Relaxed structures from a DFT study of the reaction O-H* + SiCl4 → O-SiCl3* + HCl (first ligand exchange) on hydroxylated α-Al2O3(0001), with 15.3 bridging OH per nm²

They can include metastable forms and reference structures, such as a clean host or a free molecule. Learned potentials proposed many of the starting structures, and made any amorphous part.

A slab (Al49Cl3H20O84Si), relaxed in r2SCAN+rVV10 with the first 35 atoms held:
157
Lattice="12.5758 0 0 -6.2879 10.891 0 0 0 25" pbc="T T F"
Al 0.001 0 6
Al 8.085 1.556 6
Al 3.594 3.112 6
Al -0.897 4.668 6
Al 7.187 6.224 6
Al 2.696 7.78 6
Al -1.796 9.335 6
O 11.002 0.59 6.137
O 1.299 1.069 6.137
O 3.871 1.453 6.137
O 6.511 2.146 6.137
O 9.383 2.625 6.137
O -0.621 3.009 6.137
O 2.019 3.702 6.137
O 4.892 4.181 6.137
O 7.464 4.565 6.137
O -2.472 5.258 6.137
O 0.401 5.737 6.137
O 2.972 6.121 6.137
O 5.612 6.814 6.137
O -4.091 7.293 6.137
O -1.519 7.677 6.137
O 1.121 8.369 6.137
O 3.994 8.848 6.137
O 6.565 9.233 6.137
O -3.37 9.925 6.137
O -0.498 10.404 6.137
O 2.074 10.789 6.137
Al 5.391 1.038 7.002
Al 0.899 2.594 7.002
Al 8.984 4.149 7.002
Al 4.492 5.705 7.002
Al 0.001 7.261 7.002
Al -4.491 8.817 7.002
Al 3.594 10.373 7.002
Al 2.695 0.519 7.283
Al 10.78 2.072 7.281
Al 6.29 3.63 7.28
Al 1.799 5.187 7.281
Al -2.695 6.743 7.277
Al 5.39 8.299 7.282
Al 0.901 9.856 7.278
O 4.277 0.069 8.28
O 6.789 0.559 8.275
O 9.6 0.932 8.276
O -0.214 1.622 8.28
O 2.297 2.125 8.295
O 5.11 2.494 8.286
O 7.871 3.175 8.277
O 10.381 3.669 8.273
O 0.622 4.045 8.288
O 3.377 4.726 8.29
O 5.885 5.219 8.282
O 8.698 5.599 8.273
O -1.118 6.29 8.271
O 1.401 6.781 8.277
O 4.203 7.149 8.282
O 6.97 7.844 8.275
O -3.091 8.34 8.273
O -0.284 8.713 8.276
O 2.478 9.401 8.274
O 4.993 9.894 8.276
O -4.774 10.27 8.277
Al -0.905 4.667 9.138
Al 7.186 6.221 9.145
Al -1.797 9.338 9.148
Al 0.002 -0.001 9.157
Al 8.089 1.551 9.15
Al 3.605 3.109 9.165
Al 2.694 7.784 9.152
Al 5.395 1.038 9.615
Al 0.898 2.593 9.621
Al 8.976 4.144 9.607
Al 4.491 5.703 9.618
Al -0.005 7.276 9.597
Al -4.494 8.819 9.608
Al 3.595 10.368 9.612
O 0.183 5.637 10.434
O 8.31 7.185 10.449
O 8.364 0.116 10.46
O 11.189 0.475 10.465
O 1.114 0.965 10.467
O 3.866 1.68 10.46
O 6.705 2.035 10.46
O 9.202 2.516 10.463
O -0.626 3.232 10.458
O 2.214 3.615 10.534
O 4.685 4.084 10.515
O 7.464 4.787 10.455
O -2.297 5.142 10.459
O 2.963 6.302 10.482
O 5.804 6.701 10.456
O -1.518 7.901 10.457
O 1.315 8.246 10.455
O 3.808 8.731 10.45
O 6.567 9.458 10.457
O -3.181 9.811 10.46
O -0.675 10.296 10.465
Al 1.714 5.209 11.331
Al 2.696 0.506 11.384
Al 10.782 2.062 11.387
Al 6.304 3.637 11.394
Al -2.691 6.743 11.379
Al 5.4 8.299 11.4
Al 0.919 9.836 11.384
Al 12.554 0.007 11.738
Al 8.066 1.572 11.721
Al -0.951 4.677 11.707
Al 7.191 6.254 11.707
Al 2.723 7.778 11.731
Al -1.807 9.351 11.716
Al 3.592 3.111 11.759
O 5.156 2.63 12.534
O 0.608 4.232 12.542
O 1.578 6.632 12.544
O 6.951 0.43 12.615
H 4.832 0.586 12.634
O 9.606 1.097 12.565
O -0.421 1.539 12.626
O 2.446 1.971 12.594
H 0.338 2.145 12.649
O 7.664 3.096 12.625
O -2.049 3.548 12.611
O 6.04 5.139 12.571
O 8.719 5.762 12.557
O -1.317 6.208 12.611
H -0.583 6.845 12.608
O 4.253 7.373 12.587
O 6.797 7.771 12.6
O -2.936 8.221 12.598
H 7.542 8.393 12.628
O -0.268 8.863 12.568
O 2.281 9.297 12.615
O 5.12 9.775 12.582
O -4.761 10.423 12.558
O -2.211 10.866 12.621
H 8.417 3.709 12.666
H 4.528 6.449 12.668
H 3.046 9.896 12.662
O 3.242 4.507 12.986
H 7.363 0.144 13.434
H 2.783 1.68 13.446
H -1.654 3.265 13.439
H -2.562 7.943 13.437
H 5.356 9.411 13.439
H 9.776 1.34 13.475
H 5.424 2.633 13.452
H 0.681 4.529 13.451
H 6.336 4.913 13.455
H 8.867 6.021 13.466
H 1.609 6.536 13.496
H -0.119 9.158 13.467
H -4.591 10.624 13.478
Si 3.346 4.546 14.558
Cl 3.714 2.714 15.438
Cl 1.579 5.181 15.447
Cl 4.756 5.777 15.361

A slab (Al49Cl3H20O84Si), relaxed in r2SCAN+rVV10 with the first 35 atoms held:
157
Lattice="12.5758 0 0 -6.2879 10.891 0 0 0 25" pbc="T T F"
Al 0.001 0 6
Al 8.085 1.556 6
Al 3.594 3.112 6
Al -0.897 4.668 6
Al 7.187 6.224 6
Al 2.696 7.78 6
Al -1.796 9.335 6
O 11.002 0.59 6.137
O 1.299 1.069 6.137
O 3.871 1.453 6.137
O 6.511 2.146 6.137
O 9.383 2.625 6.137
O -0.621 3.009 6.137
O 2.019 3.702 6.137
O 4.892 4.181 6.137
O 7.464 4.565 6.137
O -2.472 5.258 6.137
O 0.401 5.737 6.137
O 2.972 6.121 6.137
O 5.612 6.814 6.137
O -4.091 7.293 6.137
O -1.519 7.677 6.137
O 1.121 8.369 6.137
O 3.994 8.848 6.137
O 6.565 9.233 6.137
O -3.37 9.925 6.137
O -0.498 10.404 6.137
O 2.074 10.788 6.137
Al 5.39 1.038 7.002
Al 0.899 2.594 7.002
Al 8.984 4.149 7.002
Al 4.492 5.705 7.002
Al 0.001 7.261 7.002
Al -4.49 8.817 7.002
Al 3.594 10.373 7.002
Al 2.695 0.518 7.278
Al 10.779 2.075 7.28
Al 6.29 3.632 7.281
Al 1.797 5.188 7.282
Al -2.694 6.743 7.281
Al 5.39 8.299 7.283
Al 0.899 9.856 7.281
O 4.276 0.066 8.276
O 6.791 0.562 8.276
O 9.598 0.934 8.278
O -0.216 1.621 8.279
O 2.298 2.112 8.27
O 5.108 2.489 8.276
O 7.87 3.179 8.28
O 10.382 3.671 8.275
O 0.616 4.047 8.279
O 3.374 4.737 8.288
O 5.89 5.226 8.274
O 8.701 5.601 8.278
O -1.109 6.288 8.283
O 1.402 6.785 8.287
O 4.199 7.152 8.293
O 6.97 7.845 8.277
O -3.091 8.339 8.274
O -0.278 8.712 8.282
O 2.474 9.402 8.285
O 4.99 9.893 8.277
O -4.776 10.268 8.276
Al 3.598 3.104 9.143
Al -0.899 4.663 9.15
Al 7.186 6.222 9.149
Al -1.794 9.336 9.147
Al 8.088 1.558 9.153
Al 2.691 7.788 9.167
Al 6.288 10.887 9.151
Al 5.394 1.039 9.61
Al 0.891 2.582 9.601
Al 8.983 4.153 9.612
Al 4.487 5.707 9.617
Al -0.001 7.267 9.615
Al -4.493 8.819 9.608
Al 3.591 10.376 9.615
O 2.214 3.565 10.44
O 8.362 0.125 10.463
O 11.188 0.482 10.465
O 1.113 0.962 10.462
O 3.876 1.674 10.461
O 6.699 2.038 10.467
O 9.202 2.525 10.467
O -0.62 3.24 10.454
O 4.711 4.074 10.459
O 7.465 4.791 10.461
O -2.28 5.151 10.464
O 0.234 5.649 10.485
O 2.938 6.342 10.511
O 5.802 6.701 10.453
O 8.299 7.19 10.46
O -1.526 7.901 10.454
O 1.305 8.244 10.505
O 3.801 8.74 10.461
O 6.564 9.458 10.456
O -3.187 9.817 10.46
O -0.681 10.302 10.456
Al 1.814 5.118 11.34
Al 2.696 0.519 11.386
Al 10.788 2.084 11.39
Al 6.298 3.634 11.389
Al -2.701 6.747 11.383
Al 5.399 8.301 11.378
Al 0.901 9.864 11.392
Al 12.553 0.019 11.725
Al 8.069 1.582 11.727
Al 3.592 3.121 11.715
Al -0.914 4.706 11.726
Al 7.165 6.248 11.721
Al -1.822 9.362 11.711
Al 2.686 7.807 11.761
O 0.647 4.262 12.517
O 4.254 7.317 12.512
O -0.277 8.889 12.538
O 6.936 0.453 12.606
H 4.822 0.602 12.649
O 9.613 1.113 12.568
O -0.413 1.549 12.621
O 2.442 2.013 12.599
H 0.356 2.142 12.631
O 5.121 2.659 12.57
O 7.666 3.105 12.626
O -2.026 3.57 12.611
O 3.165 4.659 12.579
O 6.037 5.117 12.602
H 3.907 5.286 12.611
O 8.707 5.77 12.562
O -1.325 6.229 12.618
H -0.624 6.899 12.623
O 6.771 7.771 12.617
O -2.944 8.232 12.601
H 7.525 8.383 12.645
O 2.283 9.346 12.627
O 5.133 9.784 12.593
O -4.765 10.44 12.56
O -2.22 10.881 12.62
H 8.415 3.724 12.652
H 3.036 9.961 12.654
O 1.645 6.787 12.962
H 2.806 1.739 13.444
H 0.892 4.311 13.442
H 6.408 4.847 13.445
H 4.447 7.44 13.441
H -2.57 7.964 13.445
H 5.46 9.496 13.448
H 7.294 0.17 13.451
H 9.778 1.35 13.48
H 5.285 2.906 13.479
H -1.651 3.296 13.452
H 8.882 6.015 13.47
H -0.156 9.111 13.462
H -4.591 10.656 13.475
Si 1.648 6.819 14.54
Cl 1.429 4.974 15.437
Cl 3.335 7.585 15.445
Cl 0.124 7.911 15.406

A slab (Al49Cl3H20O84Si), relaxed in r2SCAN+rVV10 with the first 35 atoms held:
157
Lattice="12.5758 0 0 -6.2879 10.891 0 0 0 25" pbc="T T F"
Al 0.001 0 6
Al 8.085 1.556 6
Al 3.594 3.112 6
Al -0.897 4.668 6
Al 7.187 6.224 6
Al 2.696 7.78 6
Al -1.796 9.335 6
O 11.002 0.59 6.137
O 1.299 1.069 6.137
O 3.871 1.453 6.137
O 6.511 2.146 6.137
O 9.383 2.625 6.137
O -0.621 3.009 6.137
O 2.019 3.702 6.137
O 4.892 4.181 6.137
O 7.464 4.565 6.137
O -2.472 5.258 6.137
O 0.401 5.737 6.137
O 2.972 6.121 6.137
O 5.612 6.814 6.137
O -4.091 7.293 6.137
O -1.519 7.677 6.137
O 1.121 8.369 6.137
O 3.994 8.848 6.137
O 6.565 9.233 6.137
O -3.37 9.925 6.137
O -0.498 10.404 6.137
O 2.074 10.789 6.137
Al 5.391 1.038 7.002
Al 0.899 2.594 7.002
Al 8.984 4.149 7.002
Al 4.492 5.705 7.002
Al 0.001 7.261 7.002
Al -4.491 8.817 7.002
Al 3.594 10.373 7.002
Al 2.695 0.518 7.284
Al 10.78 2.073 7.28
Al 6.29 3.63 7.281
Al 1.799 5.187 7.281
Al -2.696 6.743 7.277
Al 5.39 8.299 7.283
Al 0.901 9.856 7.279
O 4.276 0.069 8.281
O 6.789 0.559 8.276
O 9.6 0.932 8.277
O -0.213 1.622 8.28
O 2.297 2.125 8.295
O 5.109 2.494 8.286
O 7.87 3.174 8.278
O 10.381 3.669 8.273
O 0.622 4.045 8.288
O 3.377 4.726 8.291
O 5.885 5.219 8.283
O 8.697 5.599 8.272
O -1.118 6.29 8.271
O 1.401 6.781 8.276
O 4.203 7.149 8.282
O 6.97 7.844 8.276
O -3.091 8.34 8.273
O -0.284 8.713 8.276
O 2.479 9.401 8.274
O 4.994 9.894 8.276
O -4.774 10.27 8.277
Al -0.905 4.667 9.137
Al 7.186 6.221 9.145
Al -1.798 9.338 9.148
Al 0.002 -0.001 9.157
Al 8.089 1.55 9.151
Al 3.604 3.108 9.165
Al 2.693 7.784 9.151
Al 5.394 1.037 9.616
Al 0.898 2.593 9.621
Al 8.976 4.143 9.607
Al 4.491 5.703 9.618
Al -0.005 7.276 9.596
Al -4.494 8.818 9.609
Al 3.596 10.369 9.612
O 0.182 5.637 10.433
O 8.31 7.185 10.449
O 3.808 8.731 10.45
O 8.364 0.116 10.46
O 11.189 0.474 10.466
O 1.114 0.965 10.468
O 3.866 1.68 10.461
O 6.704 2.035 10.461
O 9.201 2.516 10.463
O -0.626 3.232 10.458
O 2.214 3.614 10.534
O 4.685 4.085 10.517
O 7.464 4.787 10.456
O -2.297 5.142 10.458
O 2.962 6.302 10.481
O 5.804 6.701 10.456
O -1.518 7.9 10.457
O 1.315 8.247 10.454
O 6.567 9.458 10.457
O -3.181 9.811 10.46
O -0.675 10.296 10.466
Al 1.713 5.208 11.329
Al 2.696 0.506 11.385
Al 10.782 2.062 11.388
Al 6.304 3.636 11.397
Al -2.691 6.743 11.378
Al 5.4 8.299 11.4
Al 0.919 9.836 11.384
Al 12.553 0.007 11.738
Al 8.066 1.571 11.722
Al -0.951 4.676 11.706
Al 7.191 6.253 11.707
Al 2.723 7.778 11.729
Al -1.806 9.35 11.717
Al 3.592 3.112 11.76
O 5.155 2.631 12.537
O 0.608 4.232 12.541
O 1.579 6.632 12.544
O 6.95 0.429 12.614
H 4.833 0.584 12.636
O 9.605 1.097 12.565
O -0.422 1.538 12.626
O 2.445 1.971 12.595
H 0.337 2.145 12.649
O 7.665 3.096 12.626
O 10.526 3.548 12.611
O 6.041 5.139 12.574
O 8.72 5.762 12.556
O -1.316 6.208 12.611
H -0.582 6.844 12.606
O 4.254 7.372 12.584
O 6.797 7.771 12.6
O -2.936 8.221 12.598
H 7.542 8.393 12.628
O -0.266 8.86 12.567
O 2.281 9.296 12.615
O 5.12 9.775 12.583
O -4.761 10.422 12.559
O -2.211 10.865 12.622
H 8.419 3.708 12.665
H 4.528 6.449 12.667
H 3.046 9.894 12.663
O 3.24 4.508 12.987
H 7.36 0.141 13.434
H 2.781 1.68 13.447
H -1.655 3.267 13.44
H 0.681 4.531 13.45
H -2.565 7.944 13.439
H 5.357 9.409 13.438
H 9.778 1.335 13.475
H 5.418 2.635 13.455
H 6.336 4.915 13.458
H 8.874 6.015 13.466
H 1.61 6.535 13.495
H -0.108 9.136 13.47
H -4.591 10.621 13.479
Si 3.343 4.55 14.558
Cl 3.719 2.722 15.441
Cl 1.571 5.181 15.442
Cl 4.746 5.788 15.361
